Relaxed point defects in GaTi3O12Tl9 (Pm)

Each is one defect in a periodic cell, named by the atoms that it adds and removes. Nearby atoms may have rearranged, and its site needn't be the most stable one. Unless it was free, the lattice is the bulk crystal's, which may come from another functional.

O in place of one Ga atom (Ga3O49Ti12Tl36, charge -1), loosely relaxed in r2SCAN:
100
Lattice="0.0333 7.6465 -9.8726 0.0333 -7.6465 -9.8726 -12.8203 0 -0.0242" pbc="T T T"
Ga -11.732 -0.022 -19.564
O -10.681 -0.069 -17.991
Tl -1.918 -0.057 -17.241
Tl -8.166 -0.084 -17.094
O -4.268 -0.18 -16.881
Tl -11.507 -1.919 -16.57
Tl -11.432 1.816 -16.531
O -5.915 1.556 -15.565
O -8.87 1.742 -15.607
O -8.852 -1.919 -15.495
O -5.789 -1.962 -15.341
Ti -5.137 -0.141 -15.254
O -3.83 3.49 -15.108
Ti -7.468 1.92 -14.498
O -7.202 3.797 -14.464
Ti -7.532 -1.935 -14.289
O -6.917 -3.805 -14.125
O -6.922 -0.11 -14.091
O -3.865 -0.048 -13.959
O -3.86 -3.801 -13.806
Tl -1.426 -3.818 -13.48
Tl -1.312 -0.079 -13.441
Tl -0.837 3.826 -13.29
Tl -10.586 1.758 -12.931
Tl -10.74 -1.909 -12.805
O -8.162 1.879 -12.735
Tl -4.257 2.027 -12.719
O -8.305 -1.948 -12.593
Tl -4.337 -5.66 -12.278
Tl -4.348 -1.962 -12.287
O -1.981 1.856 -12.028
O -1.928 5.789 -12.03
O -2.008 -5.731 -11.906
O -2.024 -1.911 -11.882
Tl -7.035 0.019 -11.606
Tl -7.082 3.829 -11.647
Tl -7.117 -3.82 -11.469
O -10.539 3.809 -11.089
O -10.493 -3.811 -10.969
O -10.461 -0.006 -11.015
O -0.821 3.814 -10.399
O -0.793 -3.823 -10.251
O -0.786 -0.002 -10.25
Ti -1.319 1.905 -10.304
Ti -1.306 5.733 -10.312
Ti -1.278 -5.732 -10.218
Ti -1.286 -1.923 -10.195
Tl -9.177 -5.866 -9.831
Tl -9.178 -1.788 -9.792
Tl -9.178 1.854 -9.848
Tl -9.187 5.803 -9.833
Ga -11.769 0.019 -9.668
Ti -11.741 3.816 -9.747
O -12.178 -5.72 -9.566
Ti -11.714 -3.824 -9.637
O -12.248 1.949 -9.577
O -12.233 5.686 -9.605
O -12.193 -1.928 -9.533
O -2.578 1.944 -9.054
O -2.564 5.696 -9.047
O -2.471 -5.751 -8.905
O -2.463 -1.929 -8.86
Tl -5.081 1.982 -8.498
Tl -5.058 5.659 -8.531
O -10.708 3.823 -8.199
Tl -5.041 -5.703 -8.138
O -10.722 -3.83 -8.085
O -10.719 0.055 -8.09
Tl -5.061 -2.055 -7.97
Tl -1.629 -3.821 -7.276
Tl -1.988 0.045 -7.34
Tl -2.052 3.823 -7.332
Tl -8.159 -3.856 -7.235
Tl -8.213 0.108 -7.212
Tl -8.217 3.839 -7.196
O -4.345 0.165 -6.994
O -4.369 3.827 -7.043
O -3.924 -3.942 -6.66
Tl -11.457 -1.839 -6.651
Tl -11.55 1.923 -6.696
O -8.819 -1.795 -5.803
O -8.903 1.976 -5.631
O -5.817 -1.631 -5.537
O -5.824 1.993 -5.455
Ti -5.175 0.158 -5.346
Ga -5.127 3.835 -5.326
O -2.936 -3.196 -4.653
Ti -7.466 -1.965 -4.629
Ti -7.574 1.965 -4.432
O -7.001 0.122 -4.302
O -3.902 0.137 -4.067
Tl -1.358 0.063 -3.598
Tl -4.276 -2.094 -2.966
Tl -10.618 -1.802 -3.043
Tl -10.773 1.902 -2.952
O -8.189 -1.895 -2.886
O -8.329 1.96 -2.733
Tl -7.032 -0.042 -1.767
O -10.496 -0.01 -1.175
O -0.812 -0.003 -0.378

O in place of one Ga atom (Ga3O49Ti12Tl36, charge -3), loosely relaxed in r2SCAN:
100
Lattice="0.0333 7.6465 -9.8726 0.0333 -7.6465 -9.8726 -12.8203 0 -0.0242" pbc="T T T"
O -11.012 -0.436 -18.044
Tl -1.694 0.028 -17.292
Tl -8.11 0.057 -17.034
O -4.151 0.018 -16.833
O -10.474 0.201 -16.798
Tl -11.796 2.208 -16.445
Tl -11.511 -2.091 -16.317
O -8.673 -1.994 -15.646
O -8.676 1.991 -15.527
O -5.503 -1.871 -15.229
Ti -4.952 0.004 -15.198
O -5.522 1.881 -15.198
O -6.787 -3.83 -14.461
Ti -7.361 -1.952 -14.44
Ti -7.348 1.939 -14.362
O -6.889 -0.014 -14.331
O -6.807 3.833 -14.343
O -3.716 0.005 -13.901
O -3.726 -3.849 -13.837
O -3.74 3.842 -13.806
Tl -1.281 -3.833 -13.479
Tl -1.315 3.83 -13.51
Tl -1.225 0.018 -13.39
Tl -10.594 1.713 -13.061
Tl -10.636 -1.926 -12.86
O -8.126 -2.015 -12.763
O -8.103 1.926 -12.68
Tl -4.353 -2.009 -12.415
Tl -4.342 1.981 -12.372
Tl -4.266 -5.7 -12.302
Tl -4.266 5.742 -12.309
O -2.054 -1.897 -12.058
O -2.025 1.953 -12.008
O -1.864 5.712 -11.951
O -1.897 -5.685 -11.949
Tl -6.95 -0.075 -11.58
Tl -7.247 -3.954 -11.461
Tl -7.186 3.981 -11.504
O -10.643 3.296 -11.154
O -10.496 -0.073 -11.079
O -10.63 -3.605 -10.947
O -0.764 -0.01 -10.564
O -0.823 -3.704 -10.404
Ti -1.383 -1.874 -10.34
Ti -1.379 1.86 -10.282
Ti -1.107 5.838 -10.274
Ti -1.223 -5.74 -10.191
O -0.911 3.71 -10.172
O -12.038 5.516 -10.134
Tl -9.156 1.757 -9.947
Tl -9.19 -1.804 -9.76
Ti -11.791 3.646 -9.803
Ga -11.794 -0.012 -9.717
Tl -9.638 5.923 -9.689
Ti -11.826 -3.635 -9.597
Tl -9.989 -6.191 -9.548
O -12.426 -1.808 -9.367
O -12.378 1.793 -9.398
O -12.318 -5.458 -9.289
O -2.675 -1.837 -9.101
O -2.519 -5.609 -8.954
O -2.665 1.742 -9.045
O -2.279 5.719 -8.845
Tl -5.135 -1.936 -8.459
Tl -4.837 5.777 -8.499
Tl -5.006 -5.759 -8.446
Tl -5.085 1.926 -8.43
O -10.77 3.761 -8.257
O -10.578 -0.022 -8.208
O -10.746 -3.528 -8.053
Tl -8.126 3.892 -7.456
Tl -8.273 -3.959 -7.417
Tl -2.067 -3.704 -7.352
Tl -8.054 0.009 -7.357
Tl -1.968 -0.03 -7.379
Tl -1.943 3.743 -7.359
O -4.407 -3.799 -7.06
O -4.327 3.822 -7.093
O -4.314 -0.049 -7
Tl -11.441 1.846 -6.771
Tl -11.405 -1.715 -6.588
O -8.701 -1.953 -5.911
O -8.692 1.963 -5.94
O -5.564 1.87 -5.419
Ga -4.981 3.819 -5.356
Ga -5.022 -3.811 -5.305
O -5.575 -1.876 -5.331
Ti -5.029 -0.005 -5.316
Ti -7.422 1.941 -4.677
Ti -7.449 -1.923 -4.63
O -6.974 0.014 -4.558
O -3.739 0.019 -4.066
Tl -1.222 0.053 -3.475
O -8.254 -1.965 -2.999
Tl -10.697 1.897 -3.028
O -8.239 2.035 -3.04
Tl -10.823 -1.856 -2.92
Tl -7.569 0.043 -1.669
O -10.104 0.057 -1.638
O -0.98 0.056 -0.365

O in place of one Ga atom (Ga3O49Ti12Tl36, charge -2, atomic moments summing to 0.8 μB), loosely relaxed in r2SCAN:
100
Lattice="0.0333 7.6465 -9.8726 0.0333 -7.6465 -9.8726 -12.8203 0 -0.0242" pbc="T T T"
O -11.093 -0.467 -17.917
Tl -1.714 0.018 -17.277
Tl -8.048 0.066 -17.056
O -4.152 0.014 -16.835
O -10.581 0.201 -16.813
Tl -11.849 2.326 -16.479
Tl -11.499 -2.321 -16.222
O -8.687 -1.948 -15.688
O -8.67 1.971 -15.588
O -5.515 -1.866 -15.231
Ti -4.948 0.004 -15.194
O -5.526 1.88 -15.211
O -6.829 -3.821 -14.509
Ti -7.381 -1.939 -14.465
O -6.897 -0.008 -14.373
Ti -7.361 1.939 -14.39
O -6.824 3.831 -14.368
O -3.718 0.006 -13.897
O -3.757 -3.843 -13.828
O -3.741 3.838 -13.817
Tl -1.317 -3.843 -13.476
Tl -1.328 3.83 -13.507
Tl -1.232 0.008 -13.387
Tl -10.602 1.754 -13.043
O -8.133 -2 -12.788
Tl -10.643 -1.914 -12.824
O -8.117 1.928 -12.711
Tl -4.349 -2.003 -12.399
Tl -4.333 1.985 -12.373
Tl -4.266 -5.702 -12.299
Tl -4.254 5.727 -12.319
O -2.044 -1.912 -12.038
O -2.017 1.95 -11.999
O -1.896 -5.692 -11.931
O -1.862 5.707 -11.942
Tl -6.962 -0.068 -11.598
Tl -7.25 -3.926 -11.476
Tl -7.191 3.946 -11.517
O -10.489 -0.062 -11.089
O -10.575 3.361 -11.108
O -10.58 -3.67 -10.906
O -0.774 -0.013 -10.528
O -0.799 -3.724 -10.387
Ti -1.367 -1.881 -10.33
Ti -1.366 1.865 -10.28
Ti -1.12 5.832 -10.265
Ti -1.217 -5.75 -10.185
O -0.883 3.719 -10.182
O -12.041 5.535 -10.084
Tl -9.135 1.75 -9.93
Ti -11.775 3.659 -9.782
Tl -9.178 -1.786 -9.748
Ga -11.789 -0.011 -9.73
Tl -9.707 6.011 -9.737
Tl -9.902 -6.097 -9.612
Ti -11.821 -3.652 -9.598
O -12.385 -1.821 -9.387
O -12.344 1.804 -9.419
O -12.29 -5.487 -9.267
O -2.646 -1.862 -9.08
O -2.512 -5.609 -8.951
O -2.646 1.756 -9.037
O -2.296 5.713 -8.848
Tl -5.104 -1.932 -8.469
Tl -4.848 5.761 -8.486
Tl -4.988 -5.749 -8.445
Tl -5.07 1.929 -8.444
O -10.567 -0.028 -8.221
O -10.787 3.775 -8.216
O -10.771 -3.565 -8.015
Tl -8.144 3.905 -7.466
Tl -8.252 -3.92 -7.394
Tl -1.971 -0.031 -7.371
Tl -1.972 3.745 -7.356
Tl -2.079 -3.718 -7.348
Tl -8.03 0.012 -7.345
O -4.393 -3.796 -7.065
O -4.336 3.818 -7.09
O -4.316 -0.037 -6.996
Tl -11.422 1.798 -6.776
Tl -11.382 -1.693 -6.589
O -8.704 1.959 -5.954
O -8.717 -1.951 -5.893
O -5.57 1.87 -5.398
Ga -5 3.823 -5.356
Ga -5.026 -3.811 -5.312
O -5.583 -1.875 -5.334
Ti -5.031 -0.004 -5.314
Ti -7.431 1.943 -4.69
Ti -7.447 -1.922 -4.627
O -6.984 0.012 -4.561
O -3.745 0.012 -4.061
Tl -1.24 0.046 -3.474
Tl -10.69 1.88 -3.079
O -8.242 2.048 -3.05
O -8.252 -1.979 -2.991
Tl -10.792 -1.879 -2.972
Tl -7.538 0.046 -1.709
O -10.109 0.054 -1.657
O -0.981 0.047 -0.347

O in place of one Ti atom (Ga4O49Ti11Tl36, charge -2), loosely relaxed in r2SCAN:
100
Lattice="0.0333 7.6465 -9.8726 0.0333 -7.6465 -9.8726 -12.8203 0 -0.0242" pbc="T T T"
Ga -11.692 -0.035 -19.522
O -10.657 0.08 -17.939
Tl -1.958 -0.112 -17.245
O -4.321 -0.146 -16.907
Tl -11.373 -1.872 -16.559
Tl -8.053 0.18 -16.555
Tl -11.768 1.899 -16.521
O -8.654 -2.042 -15.68
O -5.629 -2.119 -15.435
Ti -4.966 -0.129 -15.16
O -5.18 1.699 -15.06
O -9.767 2.731 -15.106
Ga -4.944 3.542 -15.131
O -9.09 1.582 -14.548
Ti -7.369 -2.095 -14.406
O -6.774 -0.291 -14.303
O -6.764 -3.914 -14.071
O -3.665 -0.389 -13.947
O -3.73 -3.942 -13.81
O -3.75 3.913 -13.762
Tl -1.333 -3.86 -13.514
Tl -1.254 -0.159 -13.496
Tl -1.349 3.885 -13.543
O -8.762 1.871 -13.144
Tl -10.661 -1.893 -12.834
O -8.229 -2.019 -12.735
Tl -11.198 1.898 -12.702
Tl -4.263 1.837 -12.399
Tl -4.287 -5.736 -12.291
Tl -4.305 -2.076 -12.272
Tl -7.246 3.636 -12.182
O -1.859 1.849 -12.073
Tl -7.258 0.146 -11.999
O -1.955 5.814 -11.974
O -1.929 -5.76 -11.916
O -1.942 -1.957 -11.913
Tl -7.178 -3.878 -11.46
O -10.463 -3.744 -10.959
O -10.403 -0.115 -11.029
O -10.449 3.986 -11.024
Ti -1.175 1.918 -10.385
O -0.701 3.835 -10.433
O -0.696 -0.006 -10.293
Ti -1.255 5.718 -10.282
Ti -1.252 -5.751 -10.224
O -0.813 -3.831 -10.186
Ti -1.255 -1.916 -10.221
Tl -9.15 1.82 -9.937
Tl -9.103 -1.862 -9.763
Tl -9.065 5.854 -9.763
O -12.136 -5.725 -9.686
Ti -11.712 -3.821 -9.653
Ga -11.696 -0.027 -9.674
O -12.081 1.949 -9.713
Ti -11.655 3.859 -9.695
Tl -9.207 -5.87 -9.461
O -12.19 -1.942 -9.497
O -12.212 5.695 -9.441
O -2.42 1.958 -9.114
O -2.526 5.646 -9.049
O -2.508 -5.766 -8.946
O -2.498 -1.862 -8.948
Tl -4.892 1.977 -8.565
Tl -5.011 -5.77 -8.404
Tl -5.07 5.588 -8.369
Tl -5.095 -1.864 -8.287
O -10.794 -3.9 -8.07
O -10.662 0.037 -8.1
O -10.638 3.793 -8.146
Tl -8.087 0.119 -7.359
Tl -1.766 0.077 -7.441
Tl -1.861 3.786 -7.385
Tl -2.05 -3.78 -7.304
Tl -8.097 3.749 -7.348
O -4.13 3.746 -7.072
O -4.408 -3.819 -6.99
O -4.04 0.271 -7.026
Tl -8.171 -3.954 -6.783
Tl -11.414 -1.854 -6.66
Tl -11.354 1.895 -6.604
O -5.837 -1.368 -5.885
O -8.716 -1.671 -5.822
O -8.753 1.91 -5.695
O -5.724 1.978 -5.582
Ti -4.965 0.221 -5.448
Ga -4.937 3.763 -5.375
Ti -7.343 -1.683 -4.659
O -6.668 -3.479 -4.647
Ti -7.468 1.94 -4.449
O -6.768 0.16 -4.164
O -3.762 0.073 -4.092
Tl -1.31 0.028 -3.611
Tl -10.603 -1.862 -3.036
O -8.158 -1.84 -2.955
Tl -10.733 1.844 -2.775
O -8.32 1.939 -2.8
Tl -4.352 -1.876 -2.464
Tl -7.116 0.034 -1.655
O -10.441 -0.102 -1.109
O -0.78 -0.023 -0.328

O in place of one Ti atom (Ga4O49Ti11Tl36, charge -4), loosely relaxed in r2SCAN:
100
Lattice="0.0333 7.6465 -9.8726 0.0333 -7.6465 -9.8726 -12.8203 0 -0.0242" pbc="T T T"
Ga -11.801 -0.176 -19.524
O -10.584 -0.195 -18.006
Tl -8.218 0.168 -17.281
Tl -1.899 -0.102 -17.181
O -4.265 -0.006 -16.834
Tl -11.593 2.003 -16.669
Tl -11.425 -1.851 -16.498
O -8.644 -1.795 -15.75
O -8.687 1.896 -15.568
O -5.492 -1.857 -15.159
O -5.538 1.902 -15.206
Ti -4.965 0.028 -15.143
O -6.885 -3.812 -14.503
Ti -7.369 -1.875 -14.5
Ti -7.385 1.919 -14.371
O -6.842 0.024 -14.307
O -6.832 3.824 -14.288
O -3.679 0.032 -13.903
O -3.732 -3.805 -13.757
O -3.791 3.81 -13.764
Tl -1.382 3.813 -13.508
Tl -1.193 -3.811 -13.379
Tl -1.137 0.008 -13.181
Tl -10.661 -1.771 -13.033
Tl -10.679 1.921 -12.901
O -8.143 -1.859 -12.849
O -8.176 1.913 -12.701
Tl -4.201 -5.693 -12.303
Tl -4.207 -1.944 -12.273
Tl -4.373 1.931 -12.34
O -9.971 -4.044 -12.234
O -2.077 2.001 -11.959
O -2.065 5.641 -11.976
O -1.827 -5.665 -11.877
O -1.829 -1.968 -11.858
Tl -7.492 -3.838 -11.511
Tl -7.185 -0.117 -11.472
Tl -7.095 3.825 -11.508
O -11.068 -3.612 -11.303
O -10.6 0.345 -11.029
O -10.657 3.815 -10.922
O -0.811 0.14 -10.42
O -0.841 3.827 -10.35
Ti -1.397 5.705 -10.259
Ti -1.398 1.953 -10.247
Ti -1.198 -5.673 -10.11
Ti -1.181 -1.969 -10.095
O -1.072 -3.822 -9.945
Tl -9.987 -5.348 -9.763
Tl -9.205 1.819 -9.778
Tl -9.208 5.838 -9.799
Tl -9.868 -2.153 -9.704
Ga -11.838 0.184 -9.629
Ti -11.818 3.828 -9.552
O -12.279 -5.978 -9.339
O -12.263 -1.665 -9.32
O -12.422 2.013 -9.256
O -12.425 5.646 -9.265
O -2.676 1.958 -8.998
O -2.677 5.712 -9.012
O -2.481 -5.935 -8.864
O -2.466 -1.711 -8.849
Tl -4.99 -5.72 -8.434
Tl -4.981 -1.943 -8.444
Tl -5.106 1.938 -8.39
Tl -5.106 5.744 -8.391
O -10.631 0.212 -8.102
O -10.701 3.838 -8.064
O -10.457 -3.8 -7.772
Tl -8.239 -0.14 -7.371
Tl -8.154 -3.824 -7.262
Tl -1.941 -3.828 -7.314
Tl -1.93 0.114 -7.302
Tl -8.154 3.837 -7.341
Tl -2.053 3.84 -7.292
O -4.305 -3.835 -7.037
O -4.304 0.008 -6.994
O -4.384 3.85 -7.017
Tl -11.644 -1.976 -6.801
Tl -11.471 1.889 -6.61
O -8.692 1.835 -5.851
O -8.713 -1.913 -5.697
Ga -5.019 -3.83 -5.312
O -5.531 -1.912 -5.324
Ti -4.985 -0.021 -5.299
O -5.493 1.886 -5.303
Ga -5.009 3.848 -5.263
Ti -7.362 1.895 -4.653
Ti -7.395 -1.911 -4.515
O -6.869 -0.018 -4.549
O -3.698 -0.018 -4.059
Tl -1.15 -0.008 -3.316
Tl -10.511 1.43 -3.25
Tl -10.68 -2.043 -3.057
O -8.058 1.805 -2.974
O -8.157 -1.868 -2.835
Tl -4.39 -1.926 -2.499
Tl -7.132 0.091 -1.547
O -10.648 -0.376 -1.188
O -0.848 -0.129 -0.566

O in place of one Ti atom (Ga4O49Ti11Tl36, charge -1, atomic moments summing to 0.8 μB), loosely relaxed in r2SCAN:
100
Lattice="0.0333 7.6465 -9.8726 0.0333 -7.6465 -9.8726 -12.8203 0 -0.0242" pbc="T T T"
Ga -11.688 -0.04 -19.514
O -10.631 0.037 -17.933
Tl -1.973 -0.102 -17.21
O -4.332 -0.144 -16.886
Tl -8.035 0.037 -16.747
Tl -11.389 -1.913 -16.56
Tl -11.763 1.857 -16.643
O -8.662 -2.04 -15.687
O -5.636 -2.105 -15.399
Ti -4.981 -0.123 -15.137
O -9.643 2.664 -15.11
Ga -4.952 3.541 -15.129
O -5.164 1.704 -15.017
O -8.879 1.724 -14.5
Ti -7.378 -2.074 -14.397
O -6.793 -0.27 -14.283
O -6.787 -3.904 -14.066
O -3.666 -0.393 -13.933
O -3.722 -3.935 -13.818
O -3.737 3.938 -13.785
Tl -1.317 -3.865 -13.511
Tl -1.275 -0.178 -13.492
Tl -1.35 3.912 -13.548
O -8.801 1.917 -13.145
Tl -10.677 -1.934 -12.838
O -8.237 -2.005 -12.718
Tl -11.34 1.88 -12.589
Tl -4.258 1.856 -12.399
Tl -4.297 -5.729 -12.301
Tl -4.302 -2.088 -12.28
O -1.843 1.857 -12.063
Tl -7.187 3.71 -12.141
O -1.974 5.804 -11.951
O -1.937 -5.751 -11.904
O -1.942 -1.963 -11.892
Tl -7.154 0.075 -11.944
Tl -7.163 -3.867 -11.463
O -10.441 -0.095 -11.072
O -10.475 3.984 -11.052
O -10.474 -3.788 -10.948
Ti -1.195 1.918 -10.364
O -0.724 3.84 -10.389
O -0.713 -0.012 -10.261
Ti -1.268 5.726 -10.262
Ti -1.258 -5.754 -10.212
O -0.794 -3.841 -10.176
Ti -1.255 -1.929 -10.199
Tl -9.149 1.82 -9.918
Tl -9.127 -1.836 -9.783
O -12.077 1.949 -9.772
Tl -9.071 5.839 -9.798
Ga -11.704 -0.027 -9.679
Ti -11.665 3.864 -9.701
Tl -9.182 -5.869 -9.557
O -12.156 -5.732 -9.57
Ti -11.701 -3.826 -9.626
O -12.175 -1.946 -9.488
O -12.213 5.698 -9.432
O -2.445 1.957 -9.099
O -2.533 5.681 -9.019
O -2.522 -5.781 -8.946
O -2.499 -1.89 -8.925
Tl -4.916 1.977 -8.578
Tl -5.018 -5.788 -8.427
Tl -5.074 5.6 -8.395
Tl -5.08 -1.841 -8.318
O -10.636 3.769 -8.166
O -10.747 -3.883 -8.054
O -10.633 0.061 -8.136
Tl -8.06 0.133 -7.358
Tl -1.773 0.08 -7.415
Tl -1.877 3.788 -7.355
Tl -2.082 -3.802 -7.279
Tl -8.088 3.741 -7.334
O -4.163 3.76 -7.08
Tl -8.054 -3.842 -6.972
O -4.452 -3.822 -7.002
O -4.057 0.279 -7.024
Tl -11.389 -1.837 -6.66
Tl -11.348 1.882 -6.598
O -8.716 -1.694 -5.866
O -5.861 -1.367 -5.899
O -8.76 1.911 -5.684
O -5.724 1.98 -5.544
Ti -4.976 0.216 -5.444
Ga -4.948 3.771 -5.371
O -6.687 -3.493 -4.653
Ti -7.359 -1.7 -4.675
Ti -7.472 1.941 -4.435
O -6.791 0.145 -4.167
O -3.777 0.043 -4.086
Tl -1.312 0.026 -3.592
O -8.18 -1.858 -2.961
Tl -10.635 -1.825 -3.031
Tl -10.732 1.851 -2.827
O -8.32 1.937 -2.782
Tl -4.356 -1.878 -2.479
Tl -7.085 0.02 -1.674
O -10.442 -0.078 -1.104
O -0.768 -0.019 -0.349

O in place of one Ti atom (Ga4O49Ti11Tl36, charge -3, atomic moments summing to 0.8 μB), loosely relaxed in r2SCAN:
100
Lattice="0.0333 7.6465 -9.8726 0.0333 -7.6465 -9.8726 -12.8203 0 -0.0242" pbc="T T T"
O -10.554 -0.12 -18.07
Tl -8.174 0.153 -17.26
Tl -1.896 -0.09 -17.181
O -4.271 0.003 -16.821
Tl -11.589 2 -16.696
Tl -11.424 -1.82 -16.541
O -8.644 -1.791 -15.743
O -8.698 1.89 -15.563
O -5.522 -1.864 -15.168
O -5.56 1.89 -15.182
Ti -4.981 0.02 -15.134
O -6.888 -3.817 -14.458
Ti -7.385 -1.889 -14.482
Ti -7.403 1.908 -14.354
O -6.86 0.007 -14.274
O -6.855 3.818 -14.279
O -3.699 0.01 -13.887
O -3.733 -3.801 -13.761
O -3.809 3.803 -13.745
Tl -1.397 3.803 -13.513
Tl -1.222 -3.799 -13.39
Tl -1.175 0.026 -13.201
Tl -10.629 -1.432 -13.072
Tl -10.699 2.028 -12.914
O -8.193 -1.89 -12.827
O -8.2 1.913 -12.688
Tl -4.206 -5.684 -12.297
O -10.171 -4.028 -12.33
Tl -4.228 -1.956 -12.265
Tl -4.38 1.925 -12.321
Tl -4.346 5.71 -12.341
O -2.044 5.635 -11.955
O -1.837 -5.685 -11.887
O -1.863 -1.952 -11.865
O -2.084 2.008 -11.937
Tl -7.455 -3.837 -11.522
Tl -7.149 -0.129 -11.491
Tl -7.082 3.818 -11.504
O -11.017 -3.43 -11.43
O -10.618 0.365 -11.102
O -10.641 3.798 -10.913
O -0.826 0.127 -10.414
O -0.835 3.815 -10.302
Ti -1.4 1.944 -10.228
Ti -1.384 5.696 -10.235
Ti -1.196 -5.668 -10.129
Ti -1.19 -1.966 -10.111
O -1.068 -3.818 -9.997
Tl -9.189 1.781 -9.812
Tl -9.2 5.862 -9.823
Tl -9.928 -5.367 -9.71
Ga -11.838 0.168 -9.685
Ga -11.828 7.488 -9.697
Tl -9.846 -2.109 -9.598
O -12.221 -5.93 -9.46
Ti -11.806 3.813 -9.539
O -12.238 -1.689 -9.384
O -12.398 1.984 -9.255
O -12.379 5.65 -9.289
O -2.674 1.941 -8.976
O -2.666 5.699 -8.991
O -2.461 -5.911 -8.856
O -2.458 -1.727 -8.841
Tl -4.978 -5.719 -8.434
Tl -4.975 -1.94 -8.437
Tl -5.107 1.929 -8.388
Tl -5.105 5.734 -8.39
O -10.561 0.122 -8.192
O -10.701 3.817 -8.042
O -10.41 -3.789 -7.793
Tl -8.161 -0.128 -7.35
Tl -8.179 3.831 -7.351
Tl -1.947 -3.827 -7.306
Tl -1.93 0.098 -7.286
Tl -2.046 3.825 -7.271
Tl -8.091 -3.825 -7.221
O -4.316 -3.837 -7.017
O -4.311 -0.003 -6.966
O -4.387 3.838 -7.011
Tl -11.65 -1.974 -6.799
Tl -11.431 1.818 -6.644
O -8.672 1.813 -5.855
O -8.713 -1.902 -5.691
Ga -5.034 -3.836 -5.294
O -5.551 -1.91 -5.293
Ti -4.994 -0.025 -5.273
O -5.513 1.88 -5.283
Ga -5.016 3.842 -5.261
Ti -7.373 1.895 -4.625
Ti -7.41 -1.912 -4.49
O -6.874 -0.015 -4.476
O -3.701 -0.013 -4.036
Tl -1.173 -0.025 -3.335
Tl -10.508 1.263 -3.196
Tl -10.702 -2.134 -3.057
O -8.112 1.829 -2.949
O -8.195 -1.889 -2.82
Tl -7.098 0.089 -1.584
O -10.653 -0.386 -1.25
O -0.859 -0.124 -0.52

O in place of one Tl atom (Ga4O49Ti12Tl35, charge +1), loosely relaxed in r2SCAN:
100
Lattice="0.0333 7.6465 -9.8726 0.0333 -7.6465 -9.8726 -12.8203 0 -0.0242" pbc="T T T"
Ga -11.69 -0.004 -19.678
O -10.605 -0.004 -18.15
Tl -8.07 -0.002 -17.308
Tl -1.986 -0.003 -17.13
O -4.562 -0.004 -16.86
Tl -11.356 -1.859 -16.625
Tl -11.359 1.856 -16.626
O -8.811 -1.979 -15.894
O -8.816 1.973 -15.888
Ti -5.109 -0.003 -15.171
O -7.141 -0.003 -14.866
O -5.553 1.835 -14.752
O -5.554 -1.841 -14.748
O -7.019 -3.809 -14.594
Ti -7.597 -1.892 -14.556
Ti -7.597 1.886 -14.555
O -7.019 3.802 -14.597
O -3.576 -0.004 -14.076
O -4.035 -3.651 -13.373
O -4.032 3.643 -13.376
Tl -1.412 -3.822 -13.24
Tl -1.097 -0.006 -13.222
Tl -1.41 3.816 -13.238
Tl -10.869 -1.899 -13.011
O -8.404 -1.949 -12.957
Tl -10.861 1.873 -13.011
O -8.398 1.941 -12.953
Tl -4.258 -1.69 -12.554
Tl -4.257 1.683 -12.556
Tl -4.326 -5.849 -12.053
Tl -4.326 5.842 -12.055
O -1.966 -5.806 -11.815
Tl -7.065 -3.793 -11.841
O -2.125 -1.868 -11.812
O -2.123 1.859 -11.814
Tl -7.06 3.782 -11.841
O -1.965 5.804 -11.818
O -5.069 -0.003 -11.562
O -10.566 0.001 -11.188
O -10.512 -3.632 -11.124
O -10.523 3.629 -11.128
Tl -8.92 -1.673 -10.355
Tl -8.93 1.68 -10.344
O -0.836 -3.787 -10.234
O -0.794 -0.003 -10.229
O -0.843 3.782 -10.233
Ti -1.257 -5.713 -10.138
Ti -1.332 -1.895 -10.119
Ti -1.336 1.889 -10.119
Ti -1.26 5.71 -10.138
Tl -9.235 -5.781 -9.881
Tl -9.234 5.774 -9.882
O -12.107 -5.669 -9.791
Ti -11.688 -3.748 -9.756
Ti -11.694 3.744 -9.756
O -12.113 5.663 -9.787
Ga -11.717 -0.001 -9.703
O -12.242 -1.909 -9.509
O -12.247 1.905 -9.507
O -2.506 -5.669 -8.845
O -2.489 -1.901 -8.772
O -2.493 1.894 -8.772
O -2.511 5.668 -8.848
Tl -5.018 -5.591 -8.436
Tl -5.018 5.583 -8.434
Tl -4.973 -1.937 -8.341
Tl -4.978 1.934 -8.329
O -10.675 -3.863 -8.23
O -10.673 3.858 -8.234
O -10.65 0 -8.149
Tl -8.172 -3.738 -7.476
Tl -8.221 -0.005 -7.519
Tl -8.17 3.729 -7.478
Tl -1.993 -3.85 -7.099
Tl -1.92 -0.002 -7.145
Tl -1.992 3.846 -7.103
O -4.364 -3.908 -6.783
Tl -11.42 -1.877 -6.759
O -4.347 -0.007 -6.824
Tl -11.418 1.876 -6.758
O -4.359 3.906 -6.779
O -8.748 -1.859 -5.931
O -8.748 1.854 -5.931
Ga -5.119 -3.854 -5.108
Ti -5.014 -0.004 -5.137
Ga -5.119 3.849 -5.106
O -5.518 -1.91 -5.006
O -5.519 1.903 -5.015
Ti -7.499 -1.908 -4.653
Ti -7.499 1.901 -4.654
O -7 -0.003 -4.543
O -3.696 -0.001 -3.917
Tl -1.252 -0.002 -3.473
O -8.275 -1.984 -2.992
Tl -10.793 -1.941 -3.023
Tl -10.791 1.913 -3.022
O -8.275 1.971 -2.992
Tl -7.274 -0.005 -1.813
O -10.517 -0.008 -1.348
O -0.838 -0.002 -0.104
